Relaxed surfaces of Li2ZnF4 (P4122)

Miller indices refer to the conventional cell with roughly a = 5.9 Å, c = 8.3 Å. A slab's termination, or an adsorbate's site, needn't be the most stable one. Unless it was free, the lattice is the bulk crystal's, which may come from another functional.

A (001) slab (64 F, 32 Li and 16 Zn atoms), relaxed in r2SCAN:
112
Lattice="8.3148 0 0 0 8.3148 0 0 0 30.6568" pbc="T T F"
F 0.957 1.092 7.983
Li 4.787 2.788 7.965
F 7.319 2.957 8.016
F 5.112 5.053 7.978
F 3.301 7.081 7.985
F 5.25 0.962 8.108
F 3.01 3.176 8.091
F 1.153 4.958 8.137
F 7.046 7.375 8.142
Li 7.376 0.953 8.162
Zn 0.992 2.991 8.167
Li 3.141 5.163 8.157
Zn 5.189 7.063 8.16
Li 2.106 8.259 8.919
Li 6.436 4.247 9.045
F 5.134 3.049 9.947
Zn 5.259 1.044 10.146
F 7.236 0.986 10.119
F 3.095 5.137 10.111
Zn 1.118 5.294 10.115
Li 7.402 7.372 10.09
F 3.197 1.096 10.173
F 1.097 3.196 10.192
Li 3.15 3.202 10.161
F 7.38 5.313 10.201
F 1.024 7.263 10.177
F 5.233 7.322 10.184
Li 8.296 2.058 11.218
Li 4.131 6.204 11.231
F 3.181 3.086 12.126
F 7.318 7.259 12.146
Zn 3.025 1.106 12.198
F 5.104 1.148 12.163
F 0.948 5.283 12.167
Zn 7.203 5.29 12.23
Li 0.937 7.38 12.195
F 1.056 0.999 12.315
Li 5.099 3.202 12.252
F 7.169 3.214 12.254
F 5.225 5.131 12.299
F 3.037 7.365 12.272
Li 6.236 0.005 13.246
Li 2.083 4.159 13.234
F 3.046 0.948 14.239
F 5.22 3.15 14.227
F 1.061 7.306 14.22
Li 0.932 0.924 14.292
Zn 7.197 3.042 14.296
F 0.944 3.051 14.325
Li 5.089 5.089 14.296
F 7.202 5.101 14.256
Zn 3.033 7.199 14.301
F 5.101 7.201 14.327
F 7.307 1.067 14.368
F 3.151 5.22 14.367
Li 4.151 2.073 15.327
Li 0.006 6.23 15.33
F 1.006 1.062 16.29
F 7.371 3.044 16.33
F 5.165 5.225 16.289
F 3.213 7.208 16.332
F 5.27 0.944 16.401
Li 7.383 0.931 16.361
Zn 1.125 3.042 16.355
F 3.097 3.149 16.436
F 1.112 5.106 16.418
Li 3.226 5.082 16.365
Zn 5.276 7.199 16.361
F 7.253 7.307 16.43
Li 2.075 0.001 17.423
Li 6.236 4.163 17.411
F 3.101 5.156 18.342
F 7.247 0.974 18.358
Zn 5.269 1.132 18.427
F 1.121 3.208 18.385
F 5.303 7.371 18.403
Li 7.373 7.36 18.405
F 3.209 1.125 18.49
F 5.155 3.101 18.511
Li 3.22 3.222 18.462
Zn 1.133 5.263 18.459
F 7.368 5.306 18.494
F 0.976 7.243 18.531
Li 0.026 2.046 19.426
Li 4.177 6.215 19.438
F 1.063 0.98 20.546
Zn 3.04 1.136 20.542
F 5.092 1.155 20.456
F 3.133 3.106 20.479
F 7.24 3.165 20.473
F 5.236 5.144 20.538
Zn 7.213 5.201 20.51
F 0.96 5.254 20.484
Li 1.007 7.359 20.496
F 3.06 7.354 20.465
Li 5.07 3.215 20.567
F 7.338 7.207 20.71
Li 6.036 0.09 21.612
Li 2.052 4.102 21.738
F 3.004 0.801 22.52
Li 1.016 1.005 22.499
Zn 7.283 2.905 22.497
F 5.426 3.218 22.515
Li 5.096 5.111 22.494
F 7.222 5.119 22.549
Zn 3.166 7.149 22.49
F 5.153 7.114 22.641
F 1.147 7.333 22.565
F 7.361 0.895 22.678
F 0.856 2.923 22.671
F 3.201 5.249 22.674
Li 7.685 6.946 22.691

A (102) slab (64 F, 32 Li and 16 Zn atoms), relaxed in r2SCAN with the first 46 atoms held:
112
Lattice="5.8795 0 0 0 14.3922 0 0 0 27.6209" pbc="T T F"
F 2.822 3.549 11.24
Zn 2.94 7.091 11.332
F 3.058 10.794 11.31
F 5.839 10.831 11.328
Li 0 7.06 11.354
F 1.462 5.969 12.028
Li 4.41 0.583 12.116
Zn 1.359 2.383 12.115
Li 4.41 4.182 12.115
Zn 4.521 9.579 12.115
F 4.417 13.099 12.075
F 4.417 6.059 12.156
F 1.462 13.189 12.203
F 5.839 8.327 12.903
F 3.058 8.364 12.92
Li 0 12.098 12.877
Zn 2.94 12.067 12.899
F 0.041 1.221 13.031
F 2.822 1.217 12.991
F 4.397 10.847 13.707
F 1.483 3.458 13.843
Li 1.469 5.379 13.81
Li 4.558 7.177 13.81
Li 1.469 8.976 13.811
F 1.483 10.896 13.778
Li 1.321 14.373 13.81
F 4.397 3.508 13.913
F 0.041 13.133 14.59
F 2.822 13.137 14.63
Li 0 2.257 14.744
Zn 2.94 2.287 14.722
F 3.058 5.99 14.7
F 5.839 6.027 14.718
F 1.462 1.165 15.418
F 4.417 1.255 15.546
Zn 4.521 4.775 15.505
F 4.417 8.295 15.465
Li 4.41 10.172 15.506
Zn 1.359 11.971 15.505
Li 4.41 13.771 15.505
F 1.462 8.385 15.593
F 5.839 3.523 16.293
F 3.058 3.56 16.31
Li 0 7.294 16.267
Zn 2.94 7.263 16.289
F 2.822 10.806 16.381
F 1.466 12.909 7.127
Li 4.507 2.34 7.232
F 4.347 12.979 7.237
Li 1.49 0.283 7.434
F 3.076 1.246 7.789
F 5.802 1.198 7.781
F 5.72 8.094 7.762
F 2.92 7.978 7.88
Li 0.036 11.843 8.005
Zn 2.86 11.866 8.017
F 4.392 3.57 8.557
Li 4.33 8.856 8.607
Zn 1.329 7.444 8.667
F 1.445 10.764 8.704
F 4.37 10.815 8.705
Zn 4.494 14.32 8.692
F 1.424 3.539 8.844
Li 4.412 5.516 8.885
Zn 2.909 2.53 9.499
Li 0.001 2.563 9.528
F 5.838 13.155 9.538
F 0.126 6.067 9.584
F 3.015 13.23 9.57
F 2.824 5.954 9.668
F 4.384 1.304 10.201
Li 1.358 4.842 10.335
F 1.471 1.286 10.364
Li 1.468 10.165 10.447
Li 4.557 11.93 10.424
F 1.478 8.287 10.506
F 4.4 8.305 10.539
Li 1.449 13.769 10.479
F 0.024 3.533 11.198
F 0.03 10.785 16.378
Li 4.556 2.298 17.149
F 4.387 6.048 17.119
Li 1.471 0.533 17.173
Li 1.47 4.15 17.184
F 1.487 6.065 17.166
Li 1.344 9.673 17.186
F 1.485 13.064 17.202
F 4.377 13.148 17.326
F 3.066 1.259 18.002
F 0.083 8.321 18.004
F 5.851 1.265 18.087
F 2.843 8.306 18.053
Zn 2.923 11.916 18.2
Li 0.02 11.856 18.332
Li 4.427 9.144 18.56
F 1.467 10.751 18.727
Zn 1.389 7.175 18.858
F 4.41 10.856 18.87
Li 4.332 5.513 18.992
Zn 4.543 14.327 18.954
F 4.371 3.628 19.106
F 1.463 3.654 19.083
Li 0.027 2.342 19.628
Zn 2.936 2.378 19.623
F 0.08 13.248 19.683
F 2.966 13.34 19.655
F 0.03 6.142 19.833
F 2.727 6.134 19.842
Li 1.363 5.018 20.244
F 4.435 1.363 20.406
Li 1.485 14.065 20.388
F 1.499 1.518 20.584
